Relaxed structures from a DFT study of F on O's site in amorphous In-Ga-Zn oxide (In:Ga:Zn = 1:1:4)

They can include metastable forms and reference structures, such as a clean host or a free molecule. Learned potentials proposed many of the starting structures, and made any amorphous part.

A periodic cell (FGa12In12O83Zn48, charge +1), relaxed in r2SCAN:
156
Lattice="12.4251 0 0 0 12.4251 0 0 0 12.4251" pbc="T T T"
Zn 5.934 9.346 0.258
O 4.1 0.566 0.356
Zn 5.874 1.322 0.377
Zn 10.724 3.357 0.507
O 9.847 10.202 0.473
F 5.476 3.48 0.614
O 2.293 10.807 0.605
O 1.939 3.568 0.776
Zn 7.648 4.056 0.843
Ga 10.628 8.571 0.762
Ga 1.189 12.347 0.906
O 11.194 5.2 0.984
O 4.312 8.491 1.031
In 0.909 5.514 1.138
O 3.011 5.985 1.058
Zn 7.574 7.267 1.218
O 12.397 8.614 1.199
O 11.773 12.201 1.176
O 8.964 0.304 1.469
O 9.544 7.351 1.608
Zn 8.496 10.745 1.716
O 7.115 9.428 1.758
Zn 3.384 9.979 2.127
O 10.563 2.524 2.159
Ga 10.598 0.724 2.296
O 1.803 0.897 2.277
O 6.128 1.269 2.314
Zn 4.165 0.691 2.382
Ga 2.074 2.729 2.412
In 4.092 6.98 2.561
O 7.649 4.112 2.72
Zn 10.787 6.137 2.679
O 6.275 6.816 2.749
Zn 5.763 3.09 2.989
O 0.368 6.477 2.987
O 3.789 2.563 3.075
Zn 7.692 0.522 3.158
O 2.703 8.576 3.248
In 0.57 8.598 3.326
O 3.801 11.477 3.313
Zn 9.254 3.295 3.42
O 0.989 3.757 3.428
Zn 6.582 8.682 3.423
O 8.748 11.294 3.541
O 0.662 10.694 3.567
O 11.06 0.506 4.048
O 10.979 8.921 4.018
Zn 1.912 12.057 4.014
Zn 7.096 5.504 4.066
O 9.728 6.142 4.286
Zn 1.529 5.412 4.373
O 3.366 6.239 4.36
O 8.156 1.858 4.477
In 11.29 10.947 4.64
Zn 0.056 2.629 4.72
O 5.784 4.069 4.669
O 10.634 3.335 4.829
O 5.292 9.045 4.81
Ga 9.759 7.876 4.923
O 8.041 8.672 4.875
Zn 4.841 11.081 4.93
Zn 3.273 2.346 5.015
O 1.624 1.245 5.066
Ga 8.18 10.559 5.082
Zn 9.879 1.503 5.281
In 3.286 8.416 5.323
O 6.668 11.563 5.431
Zn 6.588 2.377 5.535
Zn 10.797 5.104 5.581
O 4.866 1.518 5.781
O 1.232 8.597 5.798
O 2.684 4.076 5.867
In 4.512 5.155 5.932
O 0.221 5.786 5.943
O 7.01 6.068 6.013
O 3.201 10.672 6.055
O 9.678 10.686 6.154
In 6.406 8.009 6.448
O 12.41 11.578 6.418
O 4.44 7.17 6.629
Zn 12.356 7.58 6.735
O 10.365 7.814 6.696
O 0.216 2.883 6.821
Zn 1.365 10.272 6.796
In 0.954 0.954 7.09
O 10.304 1.225 7.081
Zn 7.921 4.895 7.242
O 7.36 2.986 7.25
O 9.855 4.925 7.329
Zn 6.88 11.558 7.309
In 1.332 4.653 7.35
Zn 4.348 2.099 7.495
Zn 10.773 11.84 7.491
O 7.226 9.557 7.554
Zn 9.215 9.181 7.673
Zn 10.978 3.279 7.781
Zn 3.754 11.419 7.784
O 4.565 4.15 7.894
O 2.852 0.844 7.995
Zn 8.671 1.799 7.97
Zn 3.964 7.342 8.499
O 3.957 9.342 8.468
O 8.02 0.091 8.639
O 5.479 11.565 8.634
O 2.469 6.054 8.686
In 10.409 6.449 8.668
Zn 6.178 3.471 8.819
O 12.235 4.723 8.794
O 12.185 7.668 8.812
O 1.099 10.379 8.798
O 10.29 10.505 8.862
O 12.421 0.59 9.026
O 8.855 7.758 9.087
O 5.781 7.516 9.196
O 5.189 1.907 9.314
O 9.838 2.656 9.295
O 7.402 4.798 9.426
Zn 11.855 9.469 9.447
In 5.917 9.615 9.442
Zn 3.596 4.658 9.548
Zn 2.657 9.655 9.75
Zn 6.31 0.437 9.802
Ga 9.002 11.489 9.799
Zn 3.37 1.39 9.888
Zn 1.204 6.915 9.941
Zn 11.185 1.578 10.125
Ga 0.978 11.886 10.099
O 2.89 11.785 10.251
Zn 8.863 3.923 10.37
O 7.878 10.204 10.405
O 10.264 5.341 10.522
O 2.92 3.148 10.618
Ga 11.993 4.662 10.601
In 6.505 6.249 10.678
Ga 8.665 8.554 10.742
O 10.03 0.093 11.012
O 2.181 8.308 11.046
O 4.462 5.69 11.113
O 12.335 10.573 11.152
O 4.995 10.28 11.328
O 11.899 2.979 11.366
O 0.812 5.713 11.426
O 10.287 8.005 11.437
O 7.016 0.698 11.495
O 1.042 0.645 11.643
Zn 1.381 2.541 11.637
O 7.131 8.046 11.719
Ga 3.734 11.47 11.878
Zn 3.537 7.274 12.034
O 8.893 3.081 12.143
Zn 8.697 1.17 12.198
Zn 9.799 6.146 12.25
Ga 10.988 11.396 12.156
O 7.806 5.689 12.333
Zn 1.104 9.332 12.299
Zn 3.65 4.316 12.365

A periodic cell (FGa12In12O83Zn48, charge +1), relaxed in HSE06:
156
Lattice="12.4251 0 0 0 12.4251 0 0 0 12.4251" pbc="T T T"
Zn 5.917 9.312 0.243
O 4.098 0.548 0.357
Zn 5.856 1.33 0.362
Zn 10.725 3.357 0.523
O 9.861 10.211 0.471
F 5.469 3.49 0.596
O 2.289 10.812 0.608
Ga 10.625 8.579 0.75
O 1.932 3.575 0.787
Zn 7.652 4.066 0.852
Ga 1.193 12.354 0.897
O 11.206 5.2 0.98
O 4.297 8.489 1.044
In 0.912 5.514 1.126
O 3.006 5.987 1.07
Zn 7.583 7.279 1.213
O 12.389 8.636 1.192
O 11.779 12.211 1.163
O 8.963 0.3 1.452
O 9.558 7.359 1.603
O 7.122 9.387 1.724
Zn 8.48 10.736 1.684
Zn 3.37 9.982 2.142
O 10.562 2.506 2.167
Ga 10.587 0.708 2.283
O 1.792 0.906 2.271
O 6.118 1.296 2.298
Zn 4.173 0.695 2.379
Ga 2.068 2.732 2.416
In 4.082 6.984 2.565
O 7.647 4.114 2.73
Zn 10.808 6.163 2.666
O 6.252 6.813 2.744
Zn 5.75 3.101 2.996
O 0.388 6.493 2.959
Zn 7.676 0.546 3.143
O 3.778 2.561 3.075
In 0.574 8.607 3.296
O 2.697 8.573 3.259
O 3.802 11.486 3.316
Zn 9.253 3.278 3.427
O 1.008 3.767 3.442
Zn 6.594 8.675 3.405
O 8.618 11.289 3.5
O 0.682 10.687 3.583
O 10.993 0.435 4.031
O 11.002 8.928 4.022
Zn 1.913 12.08 4.001
Zn 7.066 5.507 4.061
O 9.769 6.164 4.281
Zn 1.528 5.436 4.368
O 3.366 6.246 4.362
O 8.149 1.862 4.48
O 5.763 4.085 4.678
In 11.33 10.928 4.661
Zn 0.082 2.679 4.761
O 10.643 3.329 4.841
O 5.289 9.028 4.785
Ga 9.771 7.889 4.919
O 8.052 8.679 4.861
Zn 4.841 11.065 4.931
Zn 3.269 2.355 5.015
O 1.616 1.251 5.079
Ga 8.17 10.568 5.07
Zn 9.886 1.492 5.267
In 3.289 8.412 5.324
O 6.655 11.533 5.476
Zn 6.592 2.401 5.552
Zn 10.787 5.11 5.582
O 4.865 1.55 5.788
O 1.256 8.589 5.824
O 2.683 4.079 5.895
In 4.493 5.154 5.939
O 0.226 5.781 5.943
O 7.043 6.084 6.005
O 3.224 10.654 6.073
O 9.68 10.691 6.117
In 6.412 8.01 6.398
O 12.423 11.581 6.428
O 4.46 7.167 6.614
Zn 12.358 7.576 6.729
O 10.373 7.826 6.686
O 0.231 2.884 6.849
Zn 1.385 10.271 6.797
In 0.957 0.956 7.1
O 10.299 1.227 7.074
O 7.378 2.999 7.26
Zn 7.932 4.91 7.253
O 9.868 4.943 7.341
Zn 6.893 11.512 7.341
In 1.325 4.664 7.354
Zn 4.34 2.105 7.502
Zn 10.757 11.837 7.461
O 7.22 9.51 7.555
Zn 9.21 9.162 7.669
Zn 10.981 3.288 7.786
Zn 3.766 11.412 7.801
O 4.569 4.16 7.9
O 2.85 0.839 7.997
Zn 8.679 1.794 7.98
Zn 3.976 7.337 8.483
O 3.951 9.329 8.481
O 8.029 0.083 8.644
O 2.47 6.046 8.679
In 10.426 6.45 8.68
O 5.487 11.534 8.657
Zn 6.18 3.471 8.807
O 12.247 4.732 8.804
O 12.182 7.67 8.813
O 1.106 10.388 8.8
O 10.283 10.506 8.842
O 0.016 0.605 9.032
O 8.873 7.741 9.084
O 5.762 7.508 9.242
O 5.192 1.902 9.311
O 9.847 2.66 9.297
Zn 11.86 9.486 9.425
In 5.904 9.59 9.449
O 7.393 4.79 9.456
Zn 3.593 4.659 9.556
Zn 6.315 0.433 9.795
Zn 2.656 9.655 9.758
Ga 9.004 11.475 9.798
Zn 3.373 1.391 9.886
Zn 1.204 6.906 9.935
Zn 11.188 1.577 10.128
Ga 0.983 11.892 10.097
O 2.888 11.782 10.259
Zn 8.875 3.928 10.38
O 7.88 10.188 10.388
O 10.274 5.345 10.522
O 2.917 3.146 10.622
Ga 11.991 4.659 10.607
In 6.495 6.234 10.693
Ga 8.654 8.538 10.727
O 10.03 0.083 11.002
O 2.172 8.303 11.047
O 4.458 5.688 11.123
O 12.334 10.585 11.144
O 4.98 10.267 11.328
O 11.899 2.981 11.371
O 0.811 5.707 11.427
O 10.27 8.006 11.44
O 7.01 0.706 11.493
O 1.057 0.649 11.641
Zn 1.379 2.55 11.644
O 7.127 8.03 11.698
Ga 3.729 11.46 11.879
Zn 3.526 7.273 12.043
Zn 8.692 1.169 12.185
O 8.897 3.083 12.155
Ga 10.993 11.403 12.151
O 7.809 5.696 12.342
Zn 9.803 6.15 12.251
Zn 1.098 9.344 12.288
Zn 3.646 4.321 12.37

A periodic cell (FGa12In12O83Zn48, charge -1), relaxed in r2SCAN:
156
Lattice="12.4251 0 0 0 12.4251 0 0 0 12.4251" pbc="T T T"
O 4.171 0.655 0.335
Zn 5.869 1.749 0.289
Zn 3.694 4.585 0.257
Zn 6.008 9.38 0.28
Zn 10.703 3.356 0.489
O 9.781 10.2 0.493
O 2.33 10.829 0.589
O 2.047 3.602 0.699
Zn 7.395 3.788 0.772
Ga 10.569 8.569 0.823
Ga 1.193 12.344 0.861
O 11.144 5.213 1.02
O 2.777 6.247 1.056
O 4.4 8.464 1.054
In 0.817 5.558 1.155
O 12.355 8.651 1.217
O 11.785 12.13 1.179
Zn 7.584 6.865 1.308
O 9.044 0.399 1.488
O 9.491 7.365 1.687
Zn 8.466 10.895 1.718
F 4.907 4.863 1.832
O 6.803 10.046 1.882
Zn 3.444 9.951 2.107
O 1.677 0.932 2.246
O 10.77 2.553 2.166
Zn 4.334 0.65 2.335
Ga 10.701 0.761 2.295
O 6.176 1.357 2.343
Ga 2.097 2.724 2.341
In 4.147 6.915 2.549
O 7.992 4.431 2.569
Zn 10.716 6.137 2.723
O 6.368 6.944 2.83
Zn 5.625 3.211 2.862
O 0.297 6.5 3.045
Zn 7.766 0.634 3.118
O 3.757 2.468 3.074
O 2.706 8.577 3.232
Zn 9.393 3.403 3.329
In 0.574 8.614 3.341
Zn 6.62 8.82 3.299
O 3.782 11.499 3.274
O 1.043 3.803 3.351
O 0.651 10.708 3.593
O 8.925 11.378 3.573
Zn 1.903 12.103 3.928
Zn 7.242 5.504 4.046
O 10.984 8.958 4.049
O 11.159 0.591 4.064
O 8.233 1.979 4.419
Zn 1.533 5.428 4.383
O 9.732 6.184 4.374
O 3.381 6.258 4.375
Zn 0.091 2.612 4.624
O 5.857 4.105 4.584
In 11.259 11 4.626
O 5.292 9.059 4.741
O 10.718 3.393 4.802
O 8.059 8.739 4.834
Zn 4.855 11.071 4.861
O 1.614 1.26 5.04
Zn 3.279 2.33 5.003
Ga 9.773 7.926 4.961
Ga 8.218 10.624 5.05
Zn 9.92 1.592 5.259
In 3.297 8.406 5.3
O 6.678 11.561 5.431
Zn 6.628 2.431 5.455
Zn 10.843 5.132 5.616
O 4.91 1.574 5.76
O 1.24 8.586 5.81
O 2.719 4.074 5.863
In 4.567 5.153 5.907
O 0.269 5.783 5.986
O 7.029 6.073 6.004
O 3.216 10.626 5.998
O 9.66 10.693 6.197
In 6.432 8.046 6.292
O 12.393 11.576 6.423
O 4.494 7.183 6.632
O 10.366 7.841 6.739
O 0.227 2.882 6.834
Zn 12.379 7.571 6.772
Zn 1.37 10.285 6.762
In 0.943 0.952 7.068
O 10.278 1.23 7.058
O 7.351 2.983 7.24
Zn 7.912 4.9 7.262
O 9.847 4.93 7.331
Zn 6.888 11.533 7.316
In 1.38 4.61 7.393
Zn 4.371 2.117 7.474
Zn 10.761 11.852 7.51
O 7.184 9.508 7.572
Zn 9.183 9.177 7.72
Zn 3.789 11.37 7.708
Zn 10.985 3.284 7.786
O 2.882 0.755 7.858
O 4.582 4.178 7.893
Zn 8.657 1.791 7.974
O 3.945 9.348 8.437
Zn 3.972 7.339 8.493
O 5.478 11.569 8.632
O 8.006 0.078 8.665
O 2.478 6.065 8.705
In 10.403 6.45 8.683
Zn 6.17 3.469 8.826
O 12.208 4.771 8.766
O 12.179 7.684 8.83
O 1.108 10.402 8.79
O 10.268 10.504 8.884
O 12.386 0.577 9.014
O 8.841 7.749 9.145
O 5.158 1.906 9.319
O 9.834 2.656 9.286
O 7.386 4.811 9.422
Zn 11.867 9.494 9.428
In 5.886 9.617 9.448
O 5.646 7.536 9.47
Zn 3.571 4.624 9.602
Zn 3.292 1.343 9.744
Zn 2.69 9.714 9.761
Ga 8.963 11.458 9.834
Zn 6.278 0.441 9.854
Zn 1.206 6.921 9.955
O 2.522 3.066 10.072
Ga 0.962 11.897 10.1
Zn 11.17 1.578 10.153
O 2.887 11.809 10.267
Zn 8.834 3.912 10.391
O 7.85 10.147 10.431
O 10.249 5.323 10.515
Ga 11.986 4.647 10.571
In 6.473 6.192 10.782
Ga 8.636 8.504 10.824
O 10.002 0.071 11.023
O 2.154 8.36 11.028
O 4.406 5.624 11.195
O 12.315 10.575 11.153
O 4.944 10.232 11.329
O 11.913 2.983 11.363
O 0.739 5.739 11.427
O 10.264 7.962 11.509
O 6.924 0.555 11.588
O 1.015 0.67 11.623
Zn 1.433 2.581 11.564
O 7.199 7.981 11.936
Ga 3.806 11.543 11.884
Zn 3.523 7.393 12.034
O 8.952 3.023 12.124
Zn 8.603 1.146 12.182
Ga 10.953 11.371 12.167
O 7.804 5.51 12.302
Zn 9.78 6.097 12.257
Zn 1.085 9.352 12.319

A periodic cell (FGa12In12O83Zn48, charge -1), relaxed in HSE06:
156
Lattice="12.4251 0 0 0 12.4251 0 0 0 12.4251" pbc="T T T"
O 4.16 0.637 0.332
Zn 5.838 1.773 0.264
Zn 3.729 4.557 0.278
Zn 5.986 9.347 0.27
Zn 10.705 3.353 0.502
O 9.78 10.209 0.484
O 2.321 10.831 0.591
O 2.038 3.608 0.719
Zn 7.395 3.809 0.77
Ga 10.56 8.584 0.807
Ga 1.188 12.346 0.855
O 11.168 5.211 1.008
In 0.831 5.556 1.129
O 2.784 6.231 1.061
O 4.375 8.457 1.064
O 12.34 8.678 1.208
O 11.782 12.136 1.168
Zn 7.598 6.85 1.312
O 9.041 0.397 1.467
O 9.502 7.371 1.673
Zn 8.439 10.901 1.688
F 4.882 4.872 1.883
O 6.791 10.024 1.854
Zn 3.43 9.95 2.119
O 1.652 0.938 2.241
O 10.756 2.537 2.174
Zn 4.344 0.643 2.325
Ga 10.683 0.747 2.289
O 6.164 1.371 2.345
Ga 2.079 2.723 2.351
O 8.011 4.461 2.572
In 4.133 6.919 2.553
Zn 10.741 6.159 2.702
O 6.354 6.951 2.813
Zn 5.587 3.2 2.882
O 0.321 6.518 3.006
Zn 7.751 0.649 3.112
O 3.732 2.449 3.079
O 2.696 8.573 3.245
Zn 9.385 3.394 3.337
In 0.573 8.625 3.306
Zn 6.62 8.821 3.288
O 3.78 11.501 3.278
O 1.057 3.808 3.379
O 8.825 11.396 3.542
O 0.67 10.7 3.608
Zn 1.899 12.123 3.912
Zn 7.204 5.506 4.033
O 11.003 8.972 4.048
O 11.109 0.53 4.05
O 8.229 1.99 4.421
Zn 1.527 5.459 4.365
O 9.787 6.213 4.362
O 3.378 6.264 4.378
O 5.835 4.119 4.597
In 11.299 10.985 4.649
Zn 0.119 2.668 4.684
O 5.287 9.04 4.732
O 10.722 3.389 4.818
O 8.068 8.747 4.82
Zn 4.849 11.053 4.865
Zn 3.272 2.325 5.007
Ga 9.783 7.944 4.954
Ga 8.211 10.632 5.037
O 1.604 1.258 5.057
Zn 9.928 1.581 5.242
In 3.297 8.4 5.303
Zn 6.633 2.454 5.472
O 6.665 11.529 5.464
Zn 10.833 5.141 5.615
O 4.911 1.603 5.772
O 1.264 8.579 5.839
O 2.726 4.067 5.895
In 4.546 5.15 5.914
O 0.276 5.781 5.98
O 7.065 6.091 5.993
O 3.239 10.61 6.025
O 9.669 10.701 6.159
In 6.438 8.042 6.263
O 12.409 11.577 6.436
O 4.509 7.175 6.618
O 10.372 7.856 6.728
Zn 12.377 7.568 6.764
Zn 1.389 10.28 6.771
O 0.243 2.881 6.852
O 10.275 1.232 7.05
In 0.949 0.951 7.082
O 7.371 2.997 7.248
Zn 7.924 4.916 7.27
O 9.863 4.952 7.342
Zn 6.898 11.493 7.34
In 1.376 4.624 7.386
Zn 4.362 2.133 7.481
Zn 10.749 11.851 7.486
O 7.181 9.469 7.568
Zn 9.178 9.161 7.718
Zn 3.796 11.371 7.731
Zn 10.99 3.294 7.786
O 2.879 0.757 7.866
O 4.593 4.194 7.902
Zn 8.668 1.788 7.98
Zn 3.991 7.329 8.48
O 3.942 9.331 8.457
O 8.013 0.071 8.664
O 2.482 6.058 8.697
In 10.415 6.455 8.693
O 5.487 11.539 8.65
Zn 6.177 3.471 8.815
O 12.228 4.77 8.769
O 12.172 7.685 8.829
O 1.113 10.404 8.8
O 10.259 10.505 8.865
O 12.4 0.586 9.018
O 8.854 7.735 9.143
O 5.168 1.9 9.307
O 9.846 2.662 9.284
O 7.385 4.809 9.438
Zn 11.866 9.507 9.415
O 5.648 7.526 9.488
In 5.876 9.595 9.453
Zn 3.567 4.624 9.61
Zn 3.305 1.344 9.75
Zn 6.284 0.436 9.846
Zn 2.691 9.711 9.775
Ga 8.963 11.449 9.83
Zn 1.206 6.914 9.943
O 2.545 3.06 10.106
Ga 0.963 11.9 10.1
Zn 11.171 1.576 10.157
O 2.883 11.806 10.273
Zn 8.85 3.921 10.396
O 7.849 10.134 10.409
O 10.268 5.328 10.508
Ga 11.992 4.639 10.569
In 6.469 6.178 10.787
Ga 8.622 8.492 10.813
O 9.998 0.063 11.012
O 2.143 8.351 11.032
O 12.306 10.587 11.148
O 4.412 5.621 11.206
O 4.924 10.216 11.326
O 11.917 2.985 11.365
O 0.743 5.733 11.417
O 10.25 7.97 11.504
O 6.911 0.562 11.585
O 1.023 0.67 11.622
Zn 1.434 2.584 11.578
O 7.192 7.968 11.919
Ga 3.798 11.531 11.885
Zn 3.511 7.375 12.038
O 8.96 3.028 12.125
Zn 8.587 1.155 12.175
Ga 10.947 11.38 12.164
O 7.823 5.521 12.289
Zn 9.797 6.102 12.251
Zn 1.075 9.364 12.306
